Relaxed crystal structures

Sr5GeP2 (P63/mmc), relaxed in r2SCAN:
{"group": "P6_3/mmc", "cell": {"a": 5.098, "c": 24.312}, "sites": [["Sr", "2b", 0, 0, 0.25], ["Sr", "4f", "1/3", "2/3", 0.0746], ["Sr", "4f", "1/3", "2/3", 0.6679], ["Ge", "2c", "1/3", "2/3", 0.25], ["P", "4e", 0, 0, 0.1064]]}

Sr5GeP2 (Pnma), relaxed in r2SCAN:
{"group": "Pnma", "cell": {"a": 13.393, "b": 9.339, "c": 8.111}, "sites": [["P", "8d", 0.1737, 1.0017, 0.0202], ["Ge", "4c", 0.0047, 0.25, 0.5526], ["Sr", "8d", 0.3942, 0.0232, 0.156], ["Sr", "4c", 0.1905, 0.25, 0.3173], ["Sr", "4c", 0.4994, 0.25, 0.541], ["Sr", "4c", 0.2833, 0.25, 0.7976]]}

Sr5GeP2 (P21/c), relaxed in r2SCAN:
{"group": "P2_1/c", "cell": {"a": 9.472, "b": 8.594, "c": 13.021, "beta": 88.65}, "sites": [["Ge", "4e", 0.5336, 0.0613, 0.1653], ["P", "4e", 0.0355, -0.0563, 0.1735], ["P", "4e", 0.2456, 0.4256, 0.9894], ["Sr", "4e", 0.967, 0.1068, 0.3728], ["Sr", "4e", 0.2025, 0.0503, 0.9855], ["Sr", "4e", 0.5334, 0.2139, 0.4438], ["Sr", "4e", 0.2802, 0.3062, 0.2148], ["Sr", "4e", 0.296, 0.8727, 0.2982]]}

Sr5GeP2 (I-4), relaxed in r2SCAN:
{"group": "I-4", "cell": {"a": 21.099, "c": 9.487}, "sites": [["P", "8g", 0.0975, 0.1996, 0.7446], ["P", "8g", 0.0975, 0.8324, 0.8727], ["P", "8g", 0.4954, 0.6265, 0.8704], ["Ge", "8g", 0.9032, 0.4242, 0.8796], ["P", "8g", 0.2935, 0.2285, 0.8658], ["Ge", "8g", 0.692, 0.025, 0.8636], ["Sr", "8g", 0.9893, 0.9096, 0.6754], ["Sr", "8g", 0.388, 0.7038, 0.6807], ["Sr", "8g", 0.784, 0.5122, 0.6757], ["Sr", "8g", 0.1893, 0.3048, 0.676], ["Sr", "8g", 0.6042, 0.1209, 0.6851], ["Sr", "8g", 0.142, 0.9659, 0.9393], ["Sr", "8g", 0.5378, 0.7608, 0.9487], ["Sr", "8g", 0.9418, 0.5662, 0.9354], ["Sr", "8g", 0.3478, 0.3605, 0.9343], ["Sr", "8g", 0.749, 0.1619, 0.9448]]}

Sr5GeP2 (I-4), no spin, relaxed in r2SCAN:
{"group": "I-4", "cell": {"a": 21.343, "c": 9.461}, "sites": [["P", "8g", 0.1005, 0.2043, 0.7356], ["Ge", "8g", 0.0958, 0.8319, 0.8741], ["P", "8g", 0.4888, 0.6335, 0.8744], ["Ge", "8g", 0.8941, 0.4369, 0.8968], ["P", "8g", 0.2943, 0.2269, 0.8545], ["P", "8g", 0.6876, 0.0355, 0.8743], ["Sr", "8g", 0.9854, 0.9041, 0.6753], ["Sr", "8g", 0.3823, 0.701, 0.6865], ["Sr", "8g", 0.7848, 0.507, 0.6779], ["Sr", "8g", 0.1891, 0.3092, 0.6611], ["Sr", "8g", 0.5944, 0.1222, 0.6871], ["Sr", "8g", 0.1509, 0.9666, 0.929], ["Sr", "8g", 0.5454, 0.765, 0.932], ["Sr", "8g", 0.9504, 0.5697, 0.921], ["Sr", "8g", 0.3499, 0.3593, 0.9354], ["Sr", "8g", 0.7477, 0.1628, 0.9512]]}

Sr5GeP2 (Cmcm), no spin, relaxed in r2SCAN:
{"group": "Cmcm", "cell": {"a": 15.842, "b": 8.845, "c": 7.181}, "sites": [["Ge", "4c", 0, 0.6297, 0.25], ["P", "8g", 0.3091, 0.6921, 0.25], ["Sr", "4c", 0, 0.2673, 0.25], ["Sr", "8g", 0.141, 0.8665, 0.25], ["Sr", "8e", 0.3338, 0, 0]]}

Sr5GeP2 (C2/c), relaxed in r2SCAN:
{"group": "C2/c", "cell": {"a": 15.784, "b": 8.542, "c": 7.636, "beta": 90.2}, "sites": [["Ge", "4e", 0, 0.8589, 0.25], ["Sr", "4e", 0, 0.2271, 0.25], ["Sr", "8f", 0.1659, 0.9578, 0.0083], ["Sr", "8f", 0.3589, 0.1259, 0.1527], ["P", "8f", 0.1929, 0.3035, 0.2303]]}

Sr5GeP2 (P21/c), relaxed in r2SCAN:
{"group": "P2_1/c", "cell": {"a": 7.697, "b": 14.922, "c": 8.996, "beta": 89.63}, "sites": [["Sr", "4e", 0.3046, 0.1304, 0.1219], ["Sr", "4e", 0.1448, 0.0113, 0.7274], ["Sr", "4e", 0.3259, 0.8584, 0.1686], ["Sr", "4e", 0.0052, 0.3076, -0.0298], ["Sr", "4e", 0.5041, 0.3576, 0.9775], ["Ge", "4e", 0.2563, 0.8244, 0.8372], ["P", "4e", 0.2305, 0.0024, 0.3888], ["P", "4e", 0.2827, 0.1954, 0.7955]]}

Sr5GeP2 (C2), relaxed in r2SCAN:
{"group": "C2", "cell": {"a": 8.964, "b": 15.104, "c": 7.663, "beta": 90.25}, "sites": [["Sr", "4c", 0.2756, 0, 0.3488], ["Sr", "4c", 0.8543, 0.1402, 0.1946], ["Sr", "4c", 0.8581, 0.8655, 0.1769], ["Sr", "2a", 0, 0.3547, 0], ["Sr", "2b", 0, 0.3109, 0.5], ["Sr", "2a", 0, 0.6406, 0], ["Sr", "2b", 0, 0.6966, 0.5], ["P", "4c", 0.6157, -0.001, 0.2689], ["Ge", "4c", 0.1902, 0.1881, 0.2339], ["P", "4c", 0.1842, 0.817, 0.2275]]}

Sr5GeP2 (Pna21), relaxed in r2SCAN:
{"group": "Pna2_1", "cell": {"a": 13.346, "b": 8.174, "c": 9.297}, "sites": [["Ge", "4a", 0.171, 0.0322, 0.983], ["P", "4a", 0.1743, 0.0301, 0.4884], ["P", "4a", 0.9957, 0.4518, 0.2357], ["Sr", "4a", 0.1047, 0.6505, 0.0055], ["Sr", "4a", 0.095, 0.6741, 0.4623], ["Sr", "4a", 0.2127, 0.3102, 0.2365], ["Sr", "4a", 0.3101, 0.8249, 0.2283], ["Sr", "4a", 0.502, 0.4551, 0.2397]]}

Sr5GeP2 (P21/c), relaxed in r2SCAN:
{"group": "P2_1/c", "cell": {"a": 15.792, "b": 8.527, "c": 7.65, "beta": 90.18}, "sites": [["Ge", "4e", 0.75, 0.6082, 0.2377], ["Sr", "4e", 0.7507, 0.9766, 0.2605], ["Sr", "4e", 0.918, 0.7096, 0.0071], ["Sr", "4e", 0.5863, 0.705, 0.4889], ["Sr", "4e", 0.1105, 0.8766, 0.1525], ["Sr", "4e", 0.3923, 0.874, 0.3497], ["P", "4e", 0.9434, 0.0542, 0.2296], ["P", "4e", 0.5575, 0.0514, 0.2693]]}

Sr5GeP2 (P212121), relaxed in r2SCAN:
{"group": "P2_12_12_1", "cell": {"a": 13.371, "b": 9.336, "c": 8.13}, "sites": [["Ge", "4a", 0.1621, 0.5026, 0.2869], ["P", "4a", 0.1848, -0.0002, 0.2794], ["P", "4a", 0.0037, 0.7487, 0.7981], ["Sr", "4a", 0.4109, 0.9776, 0.4272], ["Sr", "4a", 0.3914, 0.52, 0.4], ["Sr", "4a", 0.4945, 0.7599, 0.7988], ["Sr", "4a", 0.2854, 0.7584, 0.0627], ["Sr", "4a", 0.1892, 0.7625, 0.5735]]}

Sr5GeAs2 (P21/c), no spin, relaxed in r2SCAN:
{"group": "P2_1/c", "cell": {"a": 9.658, "b": 8.592, "c": 13.323, "beta": 88.75}, "sites": [["Ge", "4e", 0.5359, 0.0568, 0.1649], ["As", "4e", 0.0429, -0.0502, 0.1722], ["As", "4e", 0.2475, 0.4273, 0.9886], ["Sr", "4e", 0.9673, 0.1045, 0.3724], ["Sr", "4e", 0.2025, 0.0482, 0.9796], ["Sr", "4e", 0.5354, 0.2204, 0.4458], ["Sr", "4e", 0.2851, 0.2982, 0.2132], ["Sr", "4e", 0.3027, 0.8698, 0.2965]]}

Sr5GeAs2 (C2/c), no spin, relaxed in r2SCAN:
{"group": "C2/c", "cell": {"a": 15.904, "b": 8.796, "c": 7.669, "beta": 90.51}, "sites": [["Ge", "4e", 0, 0.866, 0.25], ["Sr", "4e", 0, 0.2242, 0.25], ["Sr", "8f", 0.1647, 0.9633, 0.0069], ["Sr", "8f", 0.3615, 0.1311, 0.1641], ["As", "8f", 0.1921, 0.3072, 0.2314]]}

Sr5GeP2 (C2/c), relaxed in HSE06:
{"group": "C2/c", "cell": {"a": 15.79, "b": 8.54, "c": 7.63, "beta": 90.14}, "sites": [["Ge", "4e", 0, 0.8589, 0.25], ["Sr", "4e", 0, 0.2282, 0.25], ["Sr", "8f", 0.166, 0.9577, 0.0072], ["Sr", "8f", 0.3586, 0.1261, 0.153], ["P", "8f", 0.193, 0.3042, 0.23]]}

Sr5GeP2 (P21/c), relaxed in HSE06:
{"group": "P2_1/c", "cell": {"a": 9.464, "b": 8.616, "c": 13.006, "beta": 88.64}, "sites": [["Ge", "4e", 0.5304, 0.0626, 0.1633], ["P", "4e", 0.0308, -0.0568, 0.1741], ["P", "4e", 0.2454, 0.4285, 0.9902], ["Sr", "4e", 0.9688, 0.1086, 0.3734], ["Sr", "4e", 0.2035, 0.0503, 0.9885], ["Sr", "4e", 0.5321, 0.2121, 0.4443], ["Sr", "4e", 0.2814, 0.3121, 0.2156], ["Sr", "4e", 0.2937, 0.8725, 0.2976]]}

Sr5GeP2 (Pnma), relaxed in HSE06:
{"group": "Pnma", "cell": {"a": 13.52, "b": 4.706, "c": 16.55}, "sites": [["Sr", "4c", 0.0245, 0.25, 0.1922], ["Sr", "4c", 0.1167, 0.25, 0.6605], ["Sr", "4c", 0.2484, 0.25, 0.3122], ["Sr", "4c", 0.3749, 0.25, 0.9766], ["Sr", "4c", 0.3754, 0.25, 0.5247], ["Ge", "4c", 0.1111, 0.25, 0.8753], ["P", "4c", 0.0399, 0.25, 0.3849], ["P", "4c", 0.2336, 0.25, 0.1245]]}
